Relaxed structures from a DFT study of one Ar atom in organosilicate glass (SiCOH) with one methyl group to each Si (modelled as Si22C22O33H66)

They can include metastable forms, forms that only their symmetry keeps from distorting, and reference structures, such as a clean host or a free molecule. Many lattices were held, and may come from another functional. Learned potentials proposed many of the starting structures, and made any amorphous part.

A cell of the film (22 C, 66 H, 33 O and 22 Si atoms), relaxed in r2SCAN+rVV10:
143
Lattice="11.9226 0.101 -0.072 0.0994 11.7058 -0.0318 -0.0716 -0.0326 11.9666" pbc="T T T"
O 2.187 3.629 0.109
O 0.758 1.399 0.235
O 6.138 0.22 0.423
Si 4.555 0.597 0.493
O 4.398 2.2 0.506
Si 3.68 3.64 0.76
Si 10.039 10.582 0.832
O 6.967 4.586 1.077
H 3.048 8.808 1.115
O 8.432 10.624 1.124
O 10.537 0.348 1.18
H 4.692 8.159 1.21
H 3.311 7.066 1.312
Si 11.756 1.369 1.496
H 0.13 5.612 1.494
H 8.051 7.452 1.456
H 8.393 2.045 1.568
C 3.675 8.056 1.607
H 11.924 9.24 1.624
Si 7.265 11.623 1.643
H 10.423 8.315 1.741
O 11.111 2.829 1.783
O 4.051 11.69 1.839
C 10.86 9.308 1.88
C 7.842 1.493 2.335
O 9.285 4.627 2.292
Si 7.763 5.179 2.356
C 7.734 7.019 2.407
C 3.648 4.029 2.558
C 0.05 5.345 2.554
H 6.721 7.375 2.617
H 7.035 2.143 2.689
Si 10.748 4.095 2.724
H 3.282 5.044 2.745
O 6.36 10.874 2.792
H 1.329 11.383 2.805
H 1.043 5.043 2.898
H 10.779 9.56 2.944
C 0.816 0.676 3.008
H 4.667 3.979 2.958
H 11.678 6.343 3.036
H 3.02 3.331 3.122
H 1.659 1.346 3.204
H 8.528 1.319 3.172
H 8.386 7.405 3.198
Si 4.804 11.198 3.212
Si 3.668 8.321 3.435
O 7.026 4.536 3.667
H 1.228 8.519 3.785
O 4.059 9.882 3.76
H 0.193 0.649 3.909
O 4.83 7.383 4.109
H 5.082 1.734 4.182
O 10.747 3.571 4.271
H 1.824 6.926 4.289
C 2.055 7.996 4.278
C 4.636 0.8 4.536
H 3.601 1.01 4.827
H 11.55 7.563 5.169
Si 7.209 4.811 5.263
H 2.096 8.336 5.32
H 5.178 0.486 5.433
H 9.795 7.341 5.387
O 8.786 4.722 5.613
O 6.764 6.34 5.577
Si 5.408 7.229 5.624
H 6.403 9.456 5.645
Si 10.153 3.859 5.758
C 10.739 7.556 5.901
H 9.241 1.591 6.043
H 5.183 3.602 5.955
H 6.619 2.571 6.089
H 0.162 11.351 6.091
C 6.241 3.587 6.235
H 1.918 11.216 6.221
H 10.671 8.555 6.341
C 5.808 8.874 6.358
O 4.269 6.407 6.456
O 11.185 4.801 6.595
H 4.899 9.443 6.581
C 9.836 2.28 6.651
C 1.015 11.542 6.75
H 0.988 0.918 6.94
H 10.758 1.768 6.933
Si 11.008 6.299 7.221
H 6.316 3.828 7.3
H 6.397 8.761 7.274
H 3.763 1.144 7.592
H 9.276 2.486 7.571
H 2.271 4.367 7.773
H 3.894 3.687 7.992
Si 3.929 6.154 8.026
O 0.984 9.025 8.007
H 8.341 11.271 8.122
O 9.725 6.288 8.233
O 0.429 6.471 8.175
H 4.857 11.532 8.204
C 3.219 4.486 8.308
Si 0.847 10.608 8.33
C 4.232 0.75 8.499
O 2.903 7.311 8.517
H 4.984 1.476 8.829
Si 1.347 7.655 8.806
O 5.316 6.346 8.855
O 11.327 10.991 8.961
O 9.941 8.758 9.084
O 7.615 7.552 9.226
C 8.508 11.254 9.204
H 3.022 4.347 9.376
Si 9.214 7.323 9.376
H 5.193 9.462 9.377
O 2.037 10.995 9.368
H 6.01 3.674 9.512
H 8.496 0.585 9.58
Si 10.019 10.292 9.63
H 11.173 2.851 9.689
H 0.191 4.249 9.746
H 7.623 10.819 9.681
Si 2.981 0.456 9.82
Si 6.16 7.27 9.893
H 7.69 3.859 10.046
O 2.164 1.835 10.094
C 11.75 3.54 10.316
C 5.321 8.855 10.279
C 6.67 3.641 10.384
C 1.137 7.845 10.627
H 4.327 8.684 10.701
H 6.655 2.624 10.793
H 0.135 8.173 10.914
C 9.653 6.67 11.043
H 1.847 8.602 10.98
H 5.898 9.445 11.001
H 11.072 3.966 11.062
H 10.725 6.459 11.102
H 1.362 6.906 11.147
Si 1.209 2.548 11.204
O 6.387 6.39 11.245
O 10.211 10.198 11.24
O 3.805 11.658 11.16
H 9.116 5.742 11.263
Si 6.104 4.844 11.662
H 9.405 7.392 11.826
O 4.497 4.707 11.922

A cell of the film with one added Ar (1 Ar, 22 C, 66 H, 33 O and 22 Si atoms), relaxed in r2SCAN+rVV10:
144
Lattice="12.3945 -0.1529 0.0934 -0.1521 12.0076 0.1371 0.0972 0.1353 11.3159" pbc="T T T"
H 4.421 3.72 0.095
H 4.939 2.035 0.249
H 11.881 2.762 0.253
H 6.118 3.348 0.402
H 11.214 10.883 0.388
C 5.366 11.081 0.39
H 1.095 0.71 0.528
Si 0.099 5.279 0.453
H 5.042 10.037 0.471
Si 7.21 11.225 0.497
C 5.094 3.047 0.636
H 7.552 1.645 0.666
C 5.688 6.749 0.745
H 9.172 3.506 0.949
H 4.638 6.448 0.853
H 9.76 7.223 1.006
H 2.514 1.616 1.058
H 8.43 5.106 1.09
C 9.131 8.113 1.105
H 2.423 11.854 1.123
C 1.936 0.702 1.228
O 1.512 5.036 1.232
H 6.307 5.994 1.24
C 0.752 8.768 1.164
H 1.175 9.776 1.209
H 4.892 11.651 1.197
H 5.811 7.689 1.297
H 12.089 8.684 1.534
H 9.716 8.879 1.623
C 8.846 4.27 1.663
O 11.378 5.514 1.668
H 8.287 7.871 1.759
H 1.254 8.157 1.921
O 7.675 10.838 2.014
H 8.048 3.85 2.28
Si 4.741 3.167 2.439
H 3.878 8.93 2.481
O 3.289 3.841 2.696
Si 10.278 4.839 2.666
Si 2.133 4.959 2.72
H 9.129 1.539 2.789
Si 1.314 0.642 2.96
O 2.75 6.394 3.12
O 4.705 1.706 3.161
O 5.871 4.077 3.179
O 0.522 2.019 3.273
O 9.991 10.618 3.27
O 0.146 11.404 3.277
O 10.95 3.569 3.433
Si 8.46 11.187 3.383
C 8.605 0.991 3.578
H 7.581 1.379 3.642
C 3.968 8.898 3.572
H 11.592 8.081 3.672
O 1.013 4.555 3.814
O 9.883 5.963 3.769
H 4.961 9.279 3.832
O 2.537 0.441 4.021
H 3.217 9.579 3.989
Si 12.359 3.169 4.148
O 5.165 6.398 4.226
Si 3.733 7.172 4.163
Si 11.351 10.501 4.171
Si 3.905 1.174 4.493
H 9.12 1.224 4.516
Si 5.982 5.03 4.487
C 11.821 8.75 4.505
H 0.501 8.834 4.621
O 7.69 10.4 4.588
O 7.529 5.353 4.728
O 8.381 7.865 4.77
Si 8.823 6.313 4.949
H 5.212 11.226 4.943
C 4.994 0.034 5.43
O 3.486 2.459 5.41
H 11.287 8.373 5.381
O 3.076 7.131 5.646
Si 7.99 9.188 5.633
O 11.066 11.299 5.581
H 5.871 0.574 5.807
O 5.409 4.248 5.784
C 12.141 2.861 5.941
H 11.618 1.913 6.098
H 0.252 6.102 6.107
H 5.671 8.533 6.147
H 0.724 2.957 6.334
H 11.571 3.663 6.419
H 4.314 11.61 6.423
Si 4.102 3.539 6.461
O 9.276 9.598 6.545
C 9.496 6.019 6.637
O 2.965 4.669 6.701
C 6.542 8.877 6.713
H 8.721 0.599 6.811
H 9.708 4.957 6.798
H 10.414 6.583 6.824
Si 2.551 6.231 6.903
Si 10.273 10.828 6.928
C 0.729 6.394 7.048
H 3.743 9.576 7.126
H 0.454 7.434 7.263
H 6.259 9.773 7.276
H 8.768 6.329 7.396
C 9.461 0.214 7.521
H 6.791 8.108 7.451
H 10.1 1.046 7.832
Ar 1.614 0.72 7.853
H 4.668 1.604 7.862
H 0.329 5.774 7.856
H 2.139 9.704 7.869
C 4.59 2.683 8.025
O 11.377 10.265 7.979
C 3.21 9.625 8.079
H 6.353 5.708 8.24
O 3.309 6.768 8.237
H 5.555 3.041 8.391
H 8.766 11.86 8.541
H 3.518 10.535 8.605
H 3.85 2.844 8.816
Si 3.562 8.133 9.096
C 6.182 5.525 9.307
H 5.209 5.035 9.398
Si 11.342 9.801 9.538
O 5.092 8.135 9.623
H 6.953 4.831 9.66
O 0.269 9.043 9.671
O 10.005 8.913 9.778
H 0.525 3.65 10.1
O 7.674 7.772 10.07
H 7.762 1.374 10.264
H 11.205 3.918 10.337
Si 6.196 7.106 10.264
O 2.599 8.088 10.41
H 10.522 11.938 10.412
H 12.287 11.852 10.48
C 11.367 11.282 10.641
H 5.088 11.597 10.748
O 0.378 6.668 10.762
Si 1.029 8.164 10.81
Si 8.706 8.822 10.754
O 8.012 10.299 10.79
C 12.128 3.757 10.905
C 8.059 1.059 11.27
H 9.152 1.117 11.335

A cell of the film with one added Ar (1 Ar, 22 C, 66 H, 33 O and 22 Si atoms), relaxed in r2SCAN+rVV10:
144
Lattice="12.3945 -0.1529 0.0934 -0.1521 12.0076 0.1371 0.0972 0.1353 11.3159" pbc="T T T"
H 4.558 3.782 0.156
H 4.992 2.073 0.278
H 11.393 10.911 0.277
C 5.419 11.128 0.298
H 11.787 2.729 0.368
H 5.088 10.084 0.352
H 1.116 0.735 0.483
H 6.225 3.326 0.508
Si 0.046 5.237 0.516
Si 7.259 11.251 0.472
H 7.645 1.672 0.635
C 5.181 3.064 0.699
C 5.753 6.734 0.766
H 4.706 6.426 0.883
H 2.509 1.66 1.05
H 9.173 3.42 1.048
H 9.8 7.216 0.994
H 8.447 5.031 1.124
C 9.185 8.117 1.092
C 0.84 8.751 1.129
H 1.338 9.725 1.127
H 4.923 11.686 1.1
H 2.449 11.899 1.097
C 1.944 0.734 1.198
O 1.482 4.998 1.251
H 6.38 5.993 1.273
H 5.872 7.684 1.3
H 12.19 8.76 1.507
H 9.787 8.878 1.597
C 8.842 4.208 1.731
O 11.359 5.484 1.76
H 8.346 7.893 1.759
H 1.306 8.135 1.905
O 7.655 10.863 2.009
H 8.027 3.818 2.347
H 3.966 8.856 2.339
Si 4.756 3.157 2.487
O 3.283 3.804 2.679
Si 10.248 4.813 2.749
Si 2.129 4.923 2.728
H 9.145 1.555 2.815
Si 1.294 0.644 2.918
O 2.758 6.359 3.106
O 4.708 1.687 3.191
O 0.468 2.003 3.233
O 9.978 10.63 3.235
O 0.144 11.385 3.201
O 5.838 4.075 3.285
C 3.999 8.885 3.433
Si 8.452 11.203 3.375
H 11.563 8.065 3.526
C 8.604 1.002 3.589
H 7.581 1.395 3.64
O 10.927 3.582 3.571
H 4.978 9.28 3.724
O 1.022 4.515 3.833
O 9.791 5.956 3.803
H 3.229 9.587 3.772
O 2.504 0.448 3.997
Si 3.719 7.202 4.119
Si 11.356 10.475 4.101
Si 12.368 3.134 4.185
O 5.134 6.412 4.295
C 11.804 8.708 4.376
Si 3.861 1.181 4.503
H 9.103 1.223 4.539
H 0.482 8.768 4.492
Si 5.925 5.035 4.59
O 7.691 10.415 4.585
O 8.259 7.847 4.755
O 7.473 5.327 4.877
Si 8.757 6.321 4.998
H 5.101 11.203 5.086
H 11.263 8.314 5.241
O 3.411 2.486 5.374
C 4.911 0.067 5.514
O 11.114 11.234 5.538
O 2.996 7.286 5.571
Si 7.972 9.193 5.621
H 5.806 0.605 5.852
O 5.294 4.276 5.879
C 12.221 2.74 5.971
H 11.453 1.972 6.113
H 0.139 6.285 6.115
H 5.65 8.64 6.208
H 0.776 2.501 6.256
Si 3.903 3.62 6.43
O 2.769 4.78 6.464
O 9.321 9.522 6.475
H 4.218 11.724 6.535
H 11.955 3.622 6.56
C 9.518 6.126 6.663
H 8.758 0.442 6.815
H 9.962 5.132 6.782
Si 2.468 6.345 6.798
H 10.298 6.871 6.841
C 6.548 8.957 6.75
Si 10.337 10.729 6.881
C 0.665 6.592 7.025
H 0.43 7.646 7.213
Ar 7.916 3.051 7.335
H 3.804 9.658 7.252
H 6.311 9.869 7.309
C 9.518 0.082 7.515
H 8.767 6.253 7.451
H 6.785 8.185 7.488
H 10.132 0.935 7.818
H 0.277 6.012 7.869
H 2.164 9.689 7.922
O 11.452 10.134 7.903
C 4.105 2.843 8.091
O 3.327 6.745 8.122
H 3.359 2.049 8.207
H 5.096 2.399 8.224
C 3.226 9.612 8.178
H 6.494 5.642 8.285
H 8.844 11.71 8.539
H 3.488 10.48 8.794
H 3.944 3.566 8.894
Si 3.572 8.046 9.082
C 6.351 5.465 9.357
H 5.436 4.88 9.467
Si 11.405 9.743 9.483
O 5.099 8.016 9.614
H 7.188 4.853 9.713
O 0.306 8.959 9.653
O 10.04 8.908 9.756
O 7.693 7.804 10.07
H 7.896 1.386 10.239
H 0.42 3.573 10.19
H 0.003 11.981 10.191
Si 6.253 7.063 10.279
H 10.631 11.92 10.315
H 11.109 3.871 10.443
O 2.597 7.899 10.38
C 11.486 11.269 10.52
Si 8.752 8.831 10.746
H 5.177 11.664 10.651
O 0.304 6.62 10.813
Si 1.042 8.075 10.803
O 8.085 10.319 10.79
C 12.037 3.707 11
C 8.155 1.071 11.256
H 9.247 1.101 11.353

A cell of the film with one added Ar (1 Ar, 22 C, 66 H, 33 O and 22 Si atoms), relaxed in r2SCAN+rVV10:
144
Lattice="12.3945 -0.1529 0.0934 -0.1521 12.0076 0.1371 0.0972 0.1353 11.3159" pbc="T T T"
H 4.608 3.835 0.161
H 4.965 2.104 0.262
H 11.283 10.873 0.32
H 11.877 2.732 0.392
C 5.346 11.034 0.413
H 1.11 0.732 0.48
H 6.253 3.297 0.506
Si 0.113 5.245 0.505
H 5.015 9.994 0.505
Si 7.191 11.173 0.49
H 7.57 1.586 0.681
C 5.198 3.082 0.694
C 5.699 6.813 0.766
H 4.646 6.536 0.906
H 9.806 7.197 0.926
H 2.517 1.646 1.033
H 9.227 3.414 1.029
C 9.165 8.077 1.04
H 8.481 5.018 1.081
H 2.434 11.883 1.099
C 1.941 0.728 1.192
C 0.744 8.754 1.15
H 1.153 9.769 1.166
H 4.889 11.614 1.224
O 1.538 5.033 1.266
H 6.316 6.051 1.253
H 5.859 7.756 1.302
H 12.087 8.658 1.539
H 9.746 8.85 1.554
C 8.885 4.209 1.701
O 11.404 5.49 1.728
H 8.339 7.818 1.71
H 1.272 8.166 1.909
O 7.688 10.787 1.996
H 8.075 3.817 2.32
H 3.926 8.883 2.428
Si 4.788 3.168 2.485
H 9.22 1.493 2.699
O 3.328 3.836 2.699
Si 10.281 4.843 2.718
Si 2.168 4.947 2.748
Si 1.293 0.666 2.915
O 2.785 6.384 3.14
O 4.721 1.691 3.173
O 0.475 2.036 3.209
O 0.138 11.414 3.215
O 5.893 4.063 3.279
O 9.993 10.562 3.256
Si 8.477 11.171 3.353
C 8.665 0.983 3.493
H 7.652 1.401 3.525
C 4.043 8.882 3.516
O 10.95 3.634 3.583
H 11.63 8.06 3.638
O 9.814 6.016 3.736
H 5.051 9.246 3.742
O 1.059 4.531 3.848
H 3.318 9.594 3.928
O 2.503 0.482 3.995
Si -0.005 3.312 4.089
Si 11.373 10.481 4.128
Si 3.757 7.187 4.172
O 5.16 6.373 4.329
H 9.166 1.231 4.435
Si 3.875 1.196 4.491
C 11.876 8.739 4.458
Si 5.988 5.012 4.592
H 0.56 8.831 4.551
O 7.686 10.448 4.586
O 8.277 7.885 4.742
O 7.533 5.343 4.851
Si 8.8 6.361 4.956
H 5.038 11.169 5.062
O 3.452 2.509 5.365
H 11.364 8.367 5.35
C 4.92 0.061 5.483
O 11.102 11.274 5.542
O 3.039 7.243 5.626
Si 7.967 9.221 5.618
H 5.858 0.56 5.755
O 5.407 4.222 5.886
C 12.251 2.735 5.962
H 11.528 1.923 6.088
H 0.214 6.179 6.117
H 0.825 2.546 6.247
H 5.64 8.657 6.191
Si 4.021 3.573 6.46
O 9.3 9.574 6.488
H 4.261 11.768 6.54
H 11.93 3.591 6.564
O 2.925 4.758 6.612
C 9.587 6.163 6.605
H 10.038 5.172 6.707
C 6.539 8.958 6.737
H 8.808 0.606 6.787
H 10.363 6.911 6.782
Si 2.527 6.317 6.869
Si 10.31 10.789 6.884
C 0.709 6.485 7.045
H 0.438 7.528 7.246
H 3.727 9.698 7.196
H 6.307 9.853 7.322
H 8.844 6.277 7.404
C 9.521 0.176 7.498
H 6.778 8.165 7.454
H 10.186 0.977 7.836
H 5.153 1.985 7.947
H 0.32 5.881 7.871
H 2.106 9.754 7.907
O 11.416 10.2 7.922
C 4.295 2.661 8.037
C 3.175 9.693 8.139
O 3.313 6.827 8.197
H 3.412 2.049 8.252
H 6.337 5.644 8.3
H 8.802 11.825 8.503
H 3.449 10.589 8.706
Ar 8.968 3.463 8.767
H 4.473 3.313 8.892
Si 3.547 8.168 9.101
H 5.01 5.193 9.364
C 6.05 5.528 9.352
Si 11.343 9.758 9.487
O 5.078 8.175 9.632
O 9.975 8.912 9.705
O 0.24 8.97 9.658
H 6.673 4.747 9.794
O 7.664 7.732 10.031
H 0.556 3.545 10.233
H 7.634 1.335 10.273
Si 6.166 7.125 10.27
H 11.239 3.837 10.414
O 2.582 8.052 10.41
H 12.302 11.832 10.361
H 10.534 11.902 10.361
C 11.393 11.256 10.568
Si 8.698 8.79 10.704
O 0.369 6.618 10.789
Si 1.012 8.119 10.81
O 7.979 10.253 10.768
H 5.059 11.548 10.775
C 12.147 3.693 11.007
C 8.017 1.009 11.245
H 9.111 1.07 11.217

A cell of the film with one added Ar (1 Ar, 22 C, 66 H, 33 O and 22 Si atoms), relaxed in r2SCAN+rVV10:
144
Lattice="12.3945 -0.1529 0.0934 -0.1521 12.0076 0.1371 0.0972 0.1353 11.3159" pbc="T T T"
H 4.475 3.79 0.11
H 4.969 2.095 0.233
H 6.163 3.387 0.432
H 11.288 10.893 0.35
C 5.357 11.188 0.398
H 1.176 0.587 0.485
H 12.256 2.638 0.486
Si 0.157 5.204 0.451
H 5.017 10.15 0.477
Si 7.201 11.298 0.512
C 5.132 3.095 0.644
H 7.607 1.71 0.701
C 5.638 6.835 0.761
H 4.587 6.542 0.886
H 2.608 1.476 1.016
H 9.136 3.463 0.975
H 9.676 7.228 0.973
C 9.072 8.135 1.086
C 1.989 0.596 1.216
H 8.339 5.025 1.202
H 6.26 6.072 1.241
C 0.598 8.649 1.165
H 0.935 9.688 1.227
H 2.452 11.713 1.191
H 4.893 11.764 1.206
O 1.56 5.139 1.276
H 5.78 7.771 1.315
H 11.934 8.467 1.533
O 11.369 5.413 1.603
H 9.678 8.878 1.614
C 8.825 4.196 1.726
H 8.226 7.906 1.74
H 1.152 8.072 1.913
O 7.65 10.884 2.027
Si 4.756 3.181 2.444
H 8.087 3.734 2.385
H 3.853 8.928 2.485
O 3.311 3.865 2.695
Si 10.281 4.814 2.657
H 9.181 1.548 2.83
Si 2.163 4.988 2.76
Si 1.309 0.65 2.926
O 4.692 1.702 3.131
O 0.52 2.054 3.133
O 5.881 4.063 3.221
O 2.774 6.409 3.204
O 9.971 10.617 3.267
O 0.124 11.432 3.275
Si 8.448 11.209 3.394
O 10.954 3.603 3.517
C 8.624 1.01 3.603
H 7.608 1.42 3.64
C 4.015 8.913 3.569
O 9.886 6.018 3.676
H 11.555 8.087 3.69
O 1.036 4.546 3.831
H 5.026 9.288 3.758
O 2.499 0.504 4.034
Si -0.002 3.299 4.037
H 3.297 9.606 4.021
O 5.209 6.408 4.249
Si 3.787 7.2 4.201
Si 11.334 10.514 4.164
Si 3.892 1.21 4.479
Si 6.018 5.035 4.513
C 11.822 8.769 4.5
H 9.118 1.229 4.555
H 0.509 8.853 4.571
O 7.67 10.424 4.595
O 7.573 5.35 4.712
O 8.357 7.886 4.718
Si 8.849 6.347 4.882
H 5.08 11.187 4.981
C 4.962 0.062 5.429
O 3.512 2.527 5.367
H 11.325 8.405 5.404
Si 7.972 9.19 5.614
O 11.039 11.306 5.574
H 5.899 0.558 5.706
O 3.153 7.196 5.694
O 5.455 4.276 5.832
C 12.248 2.695 5.901
H 11.586 1.831 6.011
H 0.293 6.122 6.018
H 5.641 8.567 6.142
H 0.837 2.579 6.207
H 11.853 3.525 6.495
Si 4.118 3.574 6.458
C 9.565 6.072 6.549
O 9.266 9.58 6.525
H 4.314 11.738 6.483
O 3.002 4.722 6.709
H 9.901 5.037 6.673
C 6.531 8.869 6.702
H 8.698 0.574 6.827
H 10.404 6.735 6.769
Si 2.563 6.278 6.909
Si 10.256 10.812 6.919
C 0.735 6.419 6.975
H 0.442 7.456 7.18
H 3.677 9.672 7.183
H 8.795 6.262 7.306
H 6.28 9.75 7.301
H 6.773 8.068 7.408
C 9.442 0.186 7.531
H 10.081 1.018 7.842
H 5.276 1.87 7.773
H 0.315 5.797 7.772
H 2.043 9.74 7.868
C 4.516 2.629 7.988
O 11.37 10.239 7.954
C 3.108 9.69 8.117
H 3.619 2.106 8.338
H 6.29 5.763 8.267
O 3.247 6.823 8.277
H 8.753 11.826 8.551
H 3.369 10.603 8.665
H 4.889 3.252 8.801
Si 3.482 8.197 9.127
C 6.07 5.606 9.329
H 5.061 5.19 9.39
Si 11.314 9.78 9.515
O 5.017 8.227 9.642
H 6.778 4.867 9.718
O 0.184 8.948 9.655
Ar 9.724 5.48 9.835
O 9.935 8.959 9.755
O 7.59 7.864 10.058
H 7.804 1.451 10.295
H 0.843 3.487 10.283
Si 6.119 7.193 10.274
H -0.05 11.966 10.3
H 11.476 3.506 10.446
H 10.583 11.95 10.383
O 2.535 8.12 10.45
C 11.415 11.272 10.598
O 0.384 6.557 10.704
Si 8.65 8.88 10.746
Si 0.952 8.088 10.802
O 7.991 10.37 10.8
H 5.088 11.713 10.757
C 12.392 3.559 11.037
C 8.093 1.119 11.299
H 9.187 1.144 11.364

A cell of the film with one added Ar (1 Ar, 22 C, 66 H, 33 O and 22 Si atoms), relaxed in r2SCAN+rVV10:
144
Lattice="12.3945 -0.1529 0.0934 -0.1521 12.0076 0.1371 0.0972 0.1353 11.3159" pbc="T T T"
H 4.454 3.691 0.163
H 4.968 2.01 0.338
H 11.796 2.719 0.333
H 5.172 10.033 0.286
H 11.421 10.852 0.334
C 5.475 11.087 0.261
H 6.147 3.324 0.503
Si 0.06 5.228 0.499
Si 7.309 11.261 0.468
H 1.106 0.747 0.553
H 7.646 1.679 0.662
C 5.119 3.023 0.72
C 5.79 6.679 0.781
H 4.749 6.343 0.87
H 9.136 3.474 1.018
H 2.497 1.688 1.098
H 8.445 5.099 1.108
H 9.784 7.22 1.08
C 0.904 8.724 1.115
H 1.403 9.698 1.117
H 4.947 11.611 1.066
H 2.454 11.927 1.142
O 1.491 4.976 1.242
C 9.182 8.131 1.157
C 1.945 0.756 1.254
H 6.416 5.976 1.339
H 5.858 7.651 1.286
H 12.254 8.734 1.493
C 8.823 4.265 1.709
O 11.367 5.487 1.734
H 9.789 8.887 1.664
H 8.327 7.93 1.811
H 1.367 8.105 1.891
O 7.688 10.883 2.011
H 8.002 3.886 2.323
H 3.932 8.837 2.287
Si 4.732 3.154 2.514
O 3.245 3.768 2.735
Si 10.254 4.817 2.722
Si 2.114 4.914 2.732
H 9.119 1.587 2.832
Si 1.323 0.649 2.984
O 2.764 6.345 3.094
O 4.745 1.7 3.249
O 0.498 1.998 3.334
O 5.808 4.123 3.256
O 10.001 10.675 3.267
O 0.178 11.386 3.264
C 3.976 8.889 3.379
Si 8.465 11.225 3.387
O 10.916 3.539 3.484
H 11.569 8.093 3.546
C 8.587 1.024 3.604
H 7.558 1.398 3.655
H 4.958 9.29 3.653
H 3.209 9.598 3.712
O 0.972 4.551 3.814
O 9.847 5.935 3.826
O 2.547 0.443 4.041
Si 3.702 7.219 4.101
Si 11.366 10.495 4.147
Si 12.337 3.16 4.188
O 5.121 6.446 4.315
C 11.788 8.721 4.413
Si 3.913 1.154 4.555
H 9.083 1.252 4.553
Si 5.927 5.07 4.568
H 0.459 8.77 4.559
O 7.699 10.42 4.581
O 7.479 5.377 4.807
O 8.36 7.878 4.76
Si 8.786 6.328 4.991
H 5.107 11.13 5.047
H 11.218 8.318 5.255
O 3.492 2.427 5.481
O 2.959 7.335 5.544
Si 7.989 9.206 5.625
O 11.123 11.25 5.586
C 4.809 11.996 5.643
H 5.88 0.487 5.832
O 5.344 4.289 5.865
C 12.13 2.882 5.987
H 0.114 6.269 6.075
H 5.653 8.635 6.121
H 11.541 1.976 6.16
O 2.786 4.796 6.309
H 0.713 2.91 6.366
Si 3.943 3.662 6.431
H 11.627 3.727 6.466
O 9.282 9.594 6.536
H 4.28 11.639 6.532
C 9.458 6.088 6.687
Si 2.45 6.333 6.732
C 6.537 8.912 6.703
H 8.878 0.624 6.882
H 9.71 5.038 6.872
H 10.35 6.693 6.869
Si 10.334 10.77 6.933
C 0.648 6.549 6.989
H 0.407 7.594 7.218
H 3.87 9.54 7.225
H 6.296 9.796 7.302
H 8.714 6.385 7.435
H 6.743 8.099 7.406
Ar 1.586 0.413 7.456
C 9.594 0.174 7.579
H 0.279 5.935 7.818
H 10.274 0.961 7.921
O 11.431 10.13 7.946
H 2.269 9.634 7.969
O 3.305 6.661 8.079
C 4.119 3.102 8.173
C 3.336 9.514 8.176
H 5.053 2.558 8.346
H 3.286 2.445 8.441
H 6.658 5.457 8.373
H 8.879 11.816 8.585
H 4.093 3.966 8.843
H 3.66 10.367 8.782
Si 3.624 7.928 9.059
C 6.64 5.344 9.463
Si 11.446 9.719 9.521
O 5.15 7.797 9.567
O 0.375 8.956 9.64
H 5.867 4.613 9.702
H 7.603 4.921 9.774
O 10.11 8.852 9.832
O 7.72 7.831 10.112
H 0.419 3.58 10.153
H 7.883 1.429 10.258
Si 6.349 6.968 10.305
H 0.038 11.95 10.271
H 11.111 3.879 10.425
O 2.648 7.832 10.362
H 10.664 11.879 10.382
C 11.522 11.23 10.581
H 5.239 11.637 10.618
O 0.331 6.609 10.795
Si 1.097 8.05 10.785
Si 8.797 8.833 10.792
O 8.181 10.346 10.801
C 12.043 3.706 10.974
C 8.162 1.099 11.264
H 9.254 1.151 11.348
